Relaxed structures from a DFT study of an O vacancy near the interface of amorphous Al2O3 on amorphous InGaZn4O7

They can include metastable forms and reference structures, such as a clean host or a free molecule. Learned potentials proposed many of the starting structures, and made any amorphous part.

A reaction's end (Al52Ga11H2In11O154Zn44, charge +2), relaxed in r2SCAN:
274
Lattice="11 0 0 0 11 0 0 0 25.5228" pbc="T T T"
Al 3.616 1.364 0.055
Zn 3.538 4.449 0.095
O 5.652 4.168 0.189
O 8.542 7.675 0.207
Zn 0.549 1.334 0.266
Zn 5.053 8.624 0.335
Al 10.642 4.558 0.361
Zn 2.18 7.03 0.46
Zn 10.492 7.898 0.51
Ga 6.6 0.461 0.564
O 6.978 9.691 0.576
In 7.527 5.666 0.841
O 3.195 8.873 0.781
O 5.96 7.14 1.298
O 2.959 5.625 1.462
Zn 8.621 2.186 1.565
O 3.994 1.89 1.698
O 10.427 1.514 1.87
O 7.78 3.867 2.147
O 10.806 4.46 2.146
O 0.866 7.595 2.106
In 7.723 8.395 2.131
O 6.85 1.306 2.165
In 5.705 3.158 2.377
Zn 4.465 6.509 2.393
Zn 1.321 5.673 2.623
O 8.484 6.484 2.593
Zn 2.403 8.921 2.672
Zn 10.773 10.829 2.835
O 9.548 9.306 2.92
O 1.705 10.702 2.901
Ga 3.06 0.963 3.063
Zn 0.335 2.753 3.197
O 4.889 4.875 3.334
Zn 10.556 7.734 3.641
O 3.811 7.898 3.622
O 6.947 9.555 3.636
In 8.957 4.778 3.717
O 2.179 2.453 3.782
O 4.394 10.978 3.83
Zn 6.293 0.584 3.912
O 5.484 2.498 4.428
O 1.968 5.462 4.459
Zn 5.282 8.92 4.482
Ga 8.641 9.993 4.58
O 10.225 3.328 4.741
In 3.421 3.839 4.728
O 10.279 0.133 4.783
Zn 5.752 5.743 4.862
O 0.957 8.381 4.909
O 10.005 6.265 4.988
Zn 2.629 7.298 5.105
O 7.581 5.017 5.335
O 7.679 0.408 5.355
Zn 0.933 10.3 5.425
O 6.355 7.387 5.581
Zn 4.299 0.513 5.72
O 8.972 8.584 5.704
In 0.407 4.808 5.773
Zn 9.448 1.556 5.925
Ga 8.126 6.864 5.931
O 4.669 4.664 6.12
O 2.452 0.241 6.195
In 6.459 3.231 6.225
O 5.088 9.763 6.214
O 1.895 3.58 6.655
In 10.738 7.909 6.68
O 3.296 7.736 6.849
Zn 6.665 10.806 6.939
O 5.414 1.45 7.045
Zn 1.576 1.658 7.067
O 8.214 2.44 7.15
Zn 5.4 8.175 7.288
O 0.618 6.137 7.443
O 0.759 9.531 7.43
Zn 2.862 9.597 7.427
O 10.742 1.492 7.572
O 8.829 6.944 7.719
Zn 4.708 5.117 8.007
O 6.263 4.021 8.241
Zn 2.393 6.789 8.234
O 6.786 9.582 8.424
Zn 9.738 2.869 8.537
Ga 2.011 3.848 8.53
O 5.633 6.75 8.546
Zn 4.27 1.19 8.593
Zn 0.072 10.867 8.652
Zn 7.032 2.336 8.81
O 2.601 2.132 8.898
Zn 7.306 5.608 8.903
O 3.882 10.304 8.928
Zn 10.272 5.716 8.966
O 3.143 5.136 9.147
In 8.386 8.512 9.215
O 8.817 4.472 9.322
O 0.423 4 9.409
O 9.555 10.16 9.696
O 2.346 7.77 9.828
O 5.723 1.385 9.942
O 8.605 2.047 10.07
Zn 5.719 10.223 10.073
O 10.429 7.176 10.23
O 1.193 10.988 10.253
O 7.545 7.055 10.433
Zn 5.539 7.283 10.403
In 2.868 9.621 10.699
Ga 8.589 0.382 10.826
In 2.168 1.712 10.987
Ga 1.076 7.288 11.036
Ga 8.452 3.683 11.101
Zn 3.479 5.122 11.231
O 4.783 8.845 11.248
O 6.627 3.919 11.318
O 7.226 10.317 11.31
Ga 5.436 2.487 11.378
Zn 0.439 4.403 11.373
Zn 10.822 10.02 11.422
O 3.733 3.202 11.54
Zn 8.996 6.947 11.748
O 3.501 0.327 11.816
O 9.634 4.949 11.818
O 4.952 6.146 11.944
O 1.71 5.795 12.024
O 1.208 8.824 12.042
O 9.784 0.427 12.211
O 0.742 2.671 12.164
Zn 6.489 5.311 12.748
O 9.414 8.644 12.652
O 8.46 2.651 12.86
Zn 4.751 7.846 12.979
Zn 7.767 9.59 13.011
O 5.653 1.631 13.109
Ga 10.192 2.001 13.138
Al 4.14 0.548 13.415
O 8.019 6.229 13.593
Zn 0.026 8.585 13.683
Zn 9.685 5.281 13.773
O 3.02 7.545 13.862
Zn 4.306 3.293 13.992
Al 2.006 6.093 13.995
Ga 7.116 2.437 14.088
Zn 1.587 2.687 14.136
O 6.358 8.319 14.099
O 2.715 4.449 14.209
O 0.226 6.665 14.213
O 3.217 1.68 14.298
O 6.183 4.085 14.307
O 4.242 9.992 14.323
O 0.218 1.253 14.421
O 10.509 3.713 14.374
O 7.217 10.654 14.578
O 1.244 9.618 14.84
Al 7.604 7.316 14.945
Al 2.871 8.931 14.924
Al 5.807 9.762 15.221
Al 0.371 10.994 15.548
O 7.795 1.907 15.74
O 9.081 7.811 15.827
Al 8.139 0.202 15.944
Al 5.89 4.779 16.024
O 4.365 5.729 15.972
O 1.836 6.048 15.986
Al 0.174 6.718 16.04
O 9.713 10.423 15.95
O 4.577 3.276 16.128
Al 10.733 3.762 16.091
Al 2.969 4.459 16.103
O 1.481 3.277 16.244
O 6.888 6.365 16.235
O 5.311 0.181 16.541
O 10.088 5.41 16.56
O 3.198 8.43 16.581
O 6.415 8.932 16.674
O 7.364 4.143 16.98
Al 9.732 8.968 16.959
O 0.904 0.513 17.067
Al 4.807 1.808 17.065
O 0.329 8.194 17.079
O 9.849 2.828 17.231
Al 3.492 6.537 17.348
Al 1.59 2.001 17.492
Al 7.94 2.522 17.513
Al 8.486 5.418 17.459
O 7.735 0.077 17.706
Al 6.422 7.495 17.765
Al 1.923 8.672 17.806
O 3.261 1.558 17.923
O 3.081 4.759 17.891
Al 6.077 10.297 17.941
O 6.128 2.336 18.2
O 5.015 6.601 18.394
O 7.769 6.631 18.57
O 2.423 7.222 18.625
O 9.44 9.426 18.664
O 1.08 2.947 18.907
O 2.206 10.035 18.856
O 9.159 4.587 19.038
O 5.953 8.877 19.027
O 8.76 1.928 19.117
Al 10.172 3.085 19.073
Al 8.92 0.158 19.216
Al 3.286 0.378 19.243
O 5.048 0.163 19.355
Al 2.482 4.173 19.389
Al 5.699 3.142 19.684
Al 5.188 5.999 20.033
Al 9.964 8.476 20.044
O 3.91 3.13 20.066
O 6.434 4.732 20.063
O 1.177 5.278 20.082
Al 8.186 5.613 20.095
O 0.692 8.401 20.18
O 10.634 0.233 20.277
Al 2.028 6.974 20.327
Al 1.154 10.134 20.417
O 9.336 6.947 20.483
Al 4.968 8.755 20.48
O 7.729 10.854 20.546
O 3.601 5.638 20.659
O 2.393 0.444 20.795
Al 6.082 0.413 20.858
O 10.528 3.023 20.947
O 3.278 8.389 20.99
O 5.834 7.279 21.117
O 5.917 2.169 21.168
Al 0.639 4.301 21.403
O 9.412 9.125 21.636
Al 10.752 1.415 21.67
O 5.295 10.019 21.655
Al 4.114 2.7 21.826
O 8.373 5.461 22.022
O 2.271 3.715 22.06
O 1.852 6.658 22.152
Al 9.018 7.268 22.193
Al 8.387 10.488 22.183
H 7.076 3.119 22.274
O 0.892 10.086 22.384
Al 3.292 5.38 22.496
Al 2.319 0.332 22.59
O 9.25 1.115 22.564
O 3.941 1.178 22.744
O 4.714 4.124 22.794
Al 2.944 8.102 22.758
O 1.062 1.647 22.947
Al 5.887 7.44 22.91
O 6.826 0.337 22.982
O 10.881 4.783 22.954
O 7.615 7.711 23.148
O 7.429 3.262 23.206
O 4.236 6.866 23.185
Al 9.123 4.59 23.287
O 10.431 7.471 23.268
Al 10.59 9.29 23.405
Al 5.041 10.621 23.369
O 3.233 9.866 23.484
Al 7.942 1.521 23.648
Al 0.849 6.371 23.685
Al 1.673 3.276 23.809
O 8.895 9.907 23.874
Al 5.966 4.294 23.988
H 6.558 5.802 23.96
O 5.756 8.923 24.04
O 2.293 5.107 24.083
O 1.932 7.869 24.254
Al 7.688 8.822 24.598
O 3.104 2.795 24.773
Al 2.094 9.592 25.024
O 5.043 0.437 25.075
O 0.417 3.164 25.135
O 8.997 4.64 25.055
O 0.263 9.53 25.108
O 7.952 1.526 25.348
O 2.163 0.362 25.449
O 0.288 6.125 25.425

A reaction's end (Al52Ga11H2In11O154Zn44, charge +2), relaxed in r2SCAN:
274
Lattice="11 0 0 0 11 0 0 0 25.5228" pbc="T T T"
O 2.164 0.391 0.054
Al 3.596 1.43 0.145
Zn 3.579 4.442 0.09
O 5.546 3.959 0.245
O 8.545 7.715 0.186
Zn 0.554 1.386 0.314
Zn 2.22 7.037 0.432
Zn 5.053 8.604 0.423
Al 10.783 4.601 0.496
Ga 6.627 0.49 0.582
Zn 10.492 7.903 0.585
O 7.014 9.728 0.662
In 7.607 5.732 0.83
O 3.189 8.882 0.82
O 6.003 7.154 1.379
Zn 8.608 2.288 1.476
O 2.994 5.645 1.456
O 3.919 1.954 1.783
O 10.413 1.582 1.896
O 0.879 7.611 2.131
O 6.855 1.376 2.162
O 7.764 3.942 2.172
In 7.747 8.422 2.171
O 10.922 4.499 2.258
In 5.688 3.195 2.378
Zn 4.48 6.514 2.426
O 8.639 6.548 2.586
Zn 1.416 5.734 2.682
Zn 2.38 8.923 2.706
Zn 10.744 10.884 2.83
O 9.564 9.336 2.944
O 1.682 10.7 3.026
Ga 3.045 0.967 3.125
Zn 0.349 2.764 3.258
O 4.88 4.891 3.38
Zn 10.54 7.724 3.638
O 3.817 7.914 3.636
In 8.972 4.806 3.731
O 6.966 9.577 3.675
O 4.423 10.978 3.815
Zn 6.327 0.605 3.888
O 2.166 2.435 3.889
O 5.464 2.502 4.451
O 2.003 5.478 4.514
Zn 5.273 8.966 4.481
Ga 8.666 10.021 4.61
O 10.297 0.158 4.798
O 10.22 3.353 4.783
In 3.44 3.839 4.761
Zn 5.751 5.777 4.892
O 0.974 8.378 4.896
O 10.002 6.289 5.036
Zn 2.654 7.307 5.127
O 7.583 5.04 5.334
Zn 1.001 10.319 5.341
O 7.689 0.439 5.361
O 6.384 7.418 5.587
Zn 4.35 0.579 5.696
O 8.987 8.62 5.749
In 0.416 4.829 5.795
Zn 9.467 1.584 5.921
Ga 8.152 6.884 5.945
O 4.689 4.677 6.145
O 2.499 0.276 6.165
In 6.481 3.257 6.22
O 5.06 9.788 6.226
O 1.908 3.595 6.668
In 10.776 7.945 6.673
O 3.336 7.733 6.86
Zn 6.674 10.809 6.923
Zn 1.582 1.67 7.02
O 5.452 1.469 7.064
O 8.236 2.467 7.144
Zn 5.428 8.18 7.279
O 0.83 9.55 7.404
Zn 2.934 9.625 7.367
O 0.637 6.165 7.455
O 10.766 1.506 7.57
O 8.833 6.939 7.737
Zn 4.728 5.117 8.026
Zn 2.416 6.796 8.232
O 6.283 4.024 8.251
O 6.791 9.573 8.395
Zn 9.753 2.882 8.52
Ga 2.026 3.844 8.533
O 5.655 6.753 8.542
Zn 4.279 1.194 8.579
Zn 0.11 10.867 8.615
Zn 7.037 2.324 8.783
O 2.62 2.133 8.908
Zn 7.333 5.615 8.879
O 3.901 10.309 8.922
Zn 10.286 5.726 8.956
O 3.159 5.127 9.158
In 8.384 8.515 9.206
O 8.836 4.475 9.317
O 0.438 4.004 9.403
O 9.586 10.148 9.652
O 2.383 7.74 9.845
O 5.737 1.372 9.933
O 8.619 2.041 10.043
Zn 5.718 10.216 10.038
O 10.453 7.165 10.24
O 1.204 10.975 10.237
O 7.561 7.052 10.43
Zn 5.56 7.281 10.393
In 2.878 9.61 10.671
Ga 8.611 0.369 10.767
In 2.179 1.695 10.973
Ga 1.099 7.269 11.037
Ga 8.461 3.67 11.076
Zn 3.494 5.111 11.205
O 4.795 8.842 11.233
O 7.26 10.277 11.236
O 6.638 3.898 11.308
Ga 5.454 2.465 11.365
Zn 0.46 4.381 11.36
Zn 10.837 10.002 11.386
O 3.758 3.191 11.59
Zn 9.017 6.92 11.728
O 3.498 0.307 11.808
O 9.655 4.916 11.801
O 4.964 6.127 11.926
O 1.73 5.773 12.02
O 1.223 8.816 12.029
O 0.747 2.639 12.146
O 9.773 0.393 12.182
Zn 6.495 5.285 12.728
O 9.426 8.612 12.651
O 8.454 2.624 12.841
Zn 4.741 7.824 12.938
Zn 7.811 9.604 12.946
O 5.659 1.583 13.087
Ga 10.186 1.968 13.106
Al 4.138 0.53 13.4
O 8.037 6.184 13.554
Zn 9.71 5.24 13.743
Zn 0.048 8.569 13.654
Zn 4.268 3.284 13.903
O 3.035 7.522 13.857
Al 2.009 6.074 13.973
O 6.389 8.302 14.017
Ga 7.102 2.407 14.06
Zn 1.575 2.64 14.117
O 2.691 4.423 14.2
O 0.23 6.639 14.167
O 3.218 1.658 14.292
O 10.516 3.653 14.336
O 6.143 4.042 14.278
O 4.258 9.972 14.313
O 0.199 1.198 14.393
O 7.249 10.662 14.528
O 1.258 9.579 14.831
Al 7.629 7.298 14.873
Al 2.886 8.904 14.923
Al 5.857 9.723 15.111
Al 0.381 10.95 15.525
O 7.783 1.899 15.72
O 9.111 7.746 15.791
Al 8.187 0.206 15.892
O 4.341 5.706 15.939
O 9.725 10.371 15.938
Al 5.838 4.722 15.99
O 1.816 6.04 15.968
Al 0.142 6.7 15.989
O 4.548 3.245 16.145
Al 10.724 3.696 16.055
Al 2.948 4.435 16.08
O 6.903 6.303 16.142
O 1.478 3.236 16.222
O 10.065 5.353 16.453
O 6.522 8.905 16.544
O 5.299 0.16 16.563
O 3.187 8.411 16.587
O 0.936 0.487 17.026
O 7.296 4.099 16.984
Al 9.707 8.918 16.956
Al 4.784 1.787 17.093
O 0.306 8.149 17.075
O 9.829 2.78 17.201
Al 8.438 5.42 17.259
Al 3.461 6.517 17.323
Al 1.602 1.97 17.477
Al 7.918 2.48 17.516
O 7.765 0.089 17.663
Al 6.392 7.481 17.657
Al 1.89 8.647 17.802
Al 6.172 10.242 17.804
O 3.034 4.759 17.865
O 3.262 1.509 17.994
O 6.093 2.267 18.254
O 5.031 6.548 18.311
O 7.835 6.703 18.393
O 2.434 7.221 18.64
O 9.357 9.351 18.659
O 1.062 2.935 18.865
O 9.141 4.591 18.923
O 5.89 8.876 18.85
O 2.075 10.004 18.878
Al 10.155 3.08 19.047
O 8.746 1.921 19.118
Al 8.882 0.139 19.254
Al 3.154 0.333 19.317
Al 2.435 4.152 19.352
Al 5.696 3.177 19.706
O 4.825 10.901 19.707
Al 8.098 5.649 19.817
O 6.446 4.825 20.035
Al 5.153 6.104 20.013
Al 9.832 8.341 20.029
O 3.9 3.245 20.071
O 1.183 5.259 20.106
O 0.567 8.309 20.188
O 10.535 0.191 20.289
Al 2.013 6.973 20.344
Al 4.851 8.991 20.308
Al 1.037 10.054 20.457
O 7.633 10.861 20.545
O 9.146 6.82 20.61
O 3.606 5.753 20.711
O 2.196 0.467 20.806
O 10.549 3.024 20.916
O 5.766 7.456 20.945
O 3.167 8.546 20.964
Al 6.023 0.42 21.067
O 5.831 2.18 21.145
Al 0.655 4.287 21.444
O 9.271 9.076 21.557
Al 10.73 1.414 21.655
Al 4.144 2.781 21.845
O 5.382 9.778 21.861
O 2.302 3.733 22.098
O 1.83 6.711 22.171
Al 8.384 10.504 22.163
Al 8.943 7.383 22.303
O 0.822 10.069 22.414
O 9.226 1.112 22.543
Al 3.378 5.5 22.545
Al 2.269 0.37 22.588
O 8.367 5.619 22.568
O 3.948 1.162 22.651
Al 5.735 8.033 22.661
Al 2.865 8.208 22.739
O 6.76 0.429 22.934
O 4.788 4.2 22.86
O 1.022 1.668 22.976
O 10.865 4.749 22.996
H 7.495 5.785 22.971
O 4.264 7.094 23.12
O 7.434 7.834 23.124
O 10.406 7.536 23.311
O 7.629 3.362 23.495
Al 10.598 9.327 23.541
O 3.172 9.962 23.531
Al 4.981 10.708 23.488
Al 7.909 1.625 23.602
Al 9.157 4.422 23.576
Al 0.836 6.417 23.698
Al 1.69 3.316 23.821
O 8.873 9.896 23.846
Al 6.075 4.144 24.089
O 2.349 5.183 24.096
O 5.716 9.112 24.2
O 1.897 7.946 24.261
H 6.71 5.667 24.403
Al 7.629 8.875 24.638
O 3.109 2.785 24.737
O 5.04 0.565 25.126
Al 2.088 9.64 25.096
O 0.5 3.219 25.197
O 0.253 9.585 25.211
O 8.026 1.414 25.319
O 9.148 4.615 25.323
O 0.341 6.169 25.451

A reaction's end (Al52Ga11H2In11O154Zn44, charge +2), relaxed in r2SCAN:
274
Lattice="11 0 0 0 11 0 0 0 25.5228" pbc="T T T"
O 2.171 0.384 0.031
Al 3.624 1.392 0.073
O 5.689 4.282 0.076
Zn 3.619 4.466 0.056
O 8.544 7.703 0.209
Zn 0.551 1.371 0.275
Al 10.654 4.592 0.37
Zn 5.089 8.71 0.426
Ga 6.633 0.485 0.53
Zn 2.141 7.069 0.527
Zn 10.484 7.911 0.495
O 6.965 9.703 0.588
O 3.212 8.892 0.829
In 7.497 5.648 0.856
O 5.967 7.159 1.323
O 2.983 5.626 1.436
Zn 8.622 2.202 1.508
O 4.007 1.933 1.71
O 10.428 1.529 1.875
O 0.881 7.603 2.126
In 7.741 8.39 2.135
O 6.859 1.307 2.152
O 7.769 3.856 2.163
O 10.834 4.465 2.153
In 5.719 3.142 2.423
Zn 4.47 6.503 2.396
Zn 1.357 5.657 2.627
O 8.487 6.476 2.593
Zn 2.414 8.933 2.727
Zn 10.768 10.846 2.834
O 9.562 9.306 2.925
O 1.703 10.706 2.974
Ga 3.067 0.974 3.064
Zn 0.34 2.758 3.203
O 4.899 4.87 3.343
Zn 10.568 7.733 3.65
O 3.826 7.887 3.64
O 6.963 9.544 3.643
In 8.963 4.776 3.717
O 2.185 2.459 3.786
O 4.406 10.975 3.806
Zn 6.314 0.553 3.887
O 5.469 2.478 4.458
O 1.98 5.462 4.467
Zn 5.3 8.906 4.492
Ga 8.658 9.994 4.588
O 10.232 3.334 4.747
In 3.425 3.835 4.746
O 10.288 0.136 4.789
Zn 5.763 5.746 4.871
O 0.977 8.381 4.911
O 10.006 6.27 4.992
Zn 2.644 7.287 5.121
O 7.588 5.011 5.34
O 7.682 0.406 5.352
Zn 0.972 10.314 5.389
O 6.375 7.387 5.592
Zn 4.329 0.537 5.698
O 8.987 8.589 5.717
In 0.411 4.814 5.779
Zn 9.457 1.556 5.928
Ga 8.147 6.861 5.936
O 4.679 4.669 6.126
O 2.481 0.26 6.184
In 6.469 3.231 6.234
O 5.085 9.768 6.212
O 1.901 3.583 6.657
In 10.759 7.929 6.686
O 3.313 7.734 6.859
Zn 6.671 10.804 6.938
O 5.43 1.448 7.06
Zn 1.583 1.656 7.065
O 8.222 2.436 7.154
Zn 5.416 8.179 7.295
O 0.627 6.147 7.443
O 0.788 9.548 7.422
Zn 2.892 9.61 7.405
O 10.751 1.497 7.575
O 8.84 6.942 7.726
Zn 4.714 5.114 8.014
O 6.267 4.016 8.249
Zn 2.403 6.793 8.241
O 6.787 9.573 8.418
Zn 9.74 2.869 8.54
Ga 2.014 3.848 8.532
Zn 4.272 1.188 8.594
O 5.638 6.747 8.551
Zn 0.081 10.868 8.648
Zn 7.032 2.327 8.811
O 2.605 2.132 8.902
Zn 7.309 5.606 8.907
O 3.889 10.302 8.93
Zn 10.271 5.721 8.961
O 3.146 5.133 9.152
In 8.389 8.51 9.22
O 8.82 4.471 9.326
O 0.424 4.005 9.407
O 9.559 10.159 9.689
O 2.348 7.762 9.84
O 5.725 1.379 9.948
O 8.605 2.044 10.073
Zn 5.717 10.219 10.071
O 10.428 7.175 10.234
O 1.194 10.987 10.254
O 7.545 7.052 10.437
Zn 5.54 7.281 10.406
In 2.867 9.619 10.695
Ga 8.589 0.375 10.823
In 2.167 1.711 10.989
Ga 1.073 7.285 11.042
Ga 8.449 3.68 11.101
Zn 3.474 5.119 11.232
O 4.781 8.842 11.249
O 6.625 3.915 11.321
O 7.231 10.301 11.302
Ga 5.436 2.482 11.38
Zn 0.431 4.401 11.371
Zn 10.822 10.019 11.419
O 3.734 3.199 11.551
O 3.501 0.324 11.813
O 9.628 4.946 11.823
Zn 8.994 6.943 11.751
O 4.948 6.14 11.944
O 1.703 5.789 12.028
O 1.203 8.823 12.044
O 9.781 0.422 12.21
O 0.736 2.667 12.161
Zn 6.485 5.307 12.75
O 9.404 8.639 12.653
O 8.457 2.647 12.865
Zn 4.739 7.838 12.977
Zn 7.753 9.578 13.012
O 5.653 1.621 13.111
Ga 10.187 1.996 13.135
Al 4.135 0.544 13.412
O 8.009 6.225 13.601
Zn 0.016 8.583 13.682
Zn 9.673 5.279 13.777
O 3.007 7.536 13.855
Zn 4.299 3.289 13.982
Al 1.997 6.083 13.994
Ga 7.111 2.43 14.091
Zn 1.58 2.681 14.133
O 6.342 8.309 14.099
O 2.707 4.439 14.209
O 0.216 6.663 14.217
O 3.212 1.675 14.295
O 6.179 4.076 14.308
O 4.228 9.986 14.315
O 0.209 1.252 14.422
O 10.508 3.717 14.376
O 7.202 10.633 14.586
O 1.232 9.619 14.834
Al 2.857 8.926 14.911
Al 7.582 7.308 14.953
Al 5.784 9.747 15.223
Al 0.358 10.991 15.546
O 7.783 1.89 15.747
O 9.044 7.819 15.843
Al 8.117 0.183 15.953
Al 5.883 4.771 16.024
O 4.353 5.71 15.971
O 1.83 6.034 15.984
Al 0.175 6.711 16.041
O 9.701 10.424 15.958
O 4.575 3.266 16.125
Al 10.732 3.769 16.091
Al 2.963 4.441 16.105
O 1.474 3.266 16.242
O 6.861 6.358 16.238
O 5.297 0.165 16.539
O 10.085 5.415 16.573
O 3.189 8.419 16.563
O 6.357 8.904 16.682
O 7.365 4.144 16.979
Al 9.721 8.966 16.964
O 0.894 0.511 17.064
Al 4.814 1.798 17.058
O 0.319 8.194 17.061
O 9.833 2.85 17.231
Al 3.48 6.518 17.337
Al 1.591 1.991 17.488
Al 7.94 2.526 17.501
Al 8.488 5.411 17.483
O 7.706 0.028 17.711
Al 6.402 7.468 17.773
Al 1.914 8.661 17.784
O 3.268 1.564 17.925
O 3.057 4.74 17.896
Al 6.048 10.254 17.941
O 6.136 2.327 18.189
O 4.993 6.576 18.398
O 7.755 6.622 18.578
O 2.411 7.209 18.597
O 9.453 9.443 18.673
O 2.219 10.039 18.808
O 1.066 2.924 18.904
O 8.772 1.895 19.098
Al 10.162 3.085 19.069
O 9.146 4.589 19.064
O 5.947 8.839 19.055
Al 8.88 0.134 19.208
Al 3.308 0.363 19.219
O 5.056 0.12 19.337
Al 2.444 4.144 19.391
Al 5.719 3.137 19.674
Al 5.153 5.977 20.038
O 3.911 3.163 20.079
O 6.418 4.736 20.064
O 1.133 5.275 20.062
Al 8.173 5.626 20.126
O 0.692 8.395 20.098
Al 9.967 8.519 20.073
O 10.694 0.214 20.337
Al 1.996 6.945 20.283
Al 1.197 10.116 20.357
O 9.301 7.007 20.49
Al 4.943 8.741 20.503
O 7.747 10.81 20.573
O 3.544 5.671 20.656
O 2.437 0.406 20.781
Al 6.092 0.369 20.846
O 10.498 3.043 20.932
O 3.227 8.433 20.947
O 5.891 2.102 21.107
O 5.744 7.247 21.168
Al 0.548 4.355 21.414
Al 10.716 1.454 21.656
O 9.514 9.184 21.695
O 5.288 10.005 21.673
Al 4.256 2.666 21.798
O 8.373 5.525 22.044
O 2.155 3.754 22.056
O 1.771 6.717 22.127
Al 9.034 7.26 22.219
Al 8.403 10.515 22.244
Al 3.207 5.34 22.437
O 1.109 9.776 22.355
Al 2.385 0.358 22.562
O 9.234 1.143 22.564
Al 2.503 8.421 22.59
O 3.972 1.205 22.749
O 4.69 4.136 22.752
O 1.054 1.548 22.926
Al 5.922 7.434 22.938
O 6.827 0.353 23.005
O 10.805 4.801 22.979
O 7.63 7.839 23.09
O 4.193 6.846 23.19
Al 9.007 4.557 23.338
O 10.431 7.467 23.316
O 7.556 3.402 23.381
Al 10.586 9.271 23.4
Al 5.063 10.62 23.389
O 3.24 9.949 23.526
Al 7.887 1.676 23.584
Al 0.839 6.353 23.7
Al 1.666 3.283 23.799
Al 6.059 4.297 23.848
H 6.457 5.907 23.811
O 8.934 9.926 23.919
O 2.301 5.133 24.061
H 3.793 6.995 24.058
O 5.724 8.887 24.077
O 2.021 7.87 24.266
Al 7.703 8.852 24.609
O 3.089 2.806 24.772
O 5.041 0.444 25.091
O 0.404 3.184 25.111
O 9.027 4.765 25.129
O 0.311 9.527 25.081
Al 2.136 9.627 25.076
O 7.99 1.49 25.307
O 0.34 6.151 25.451
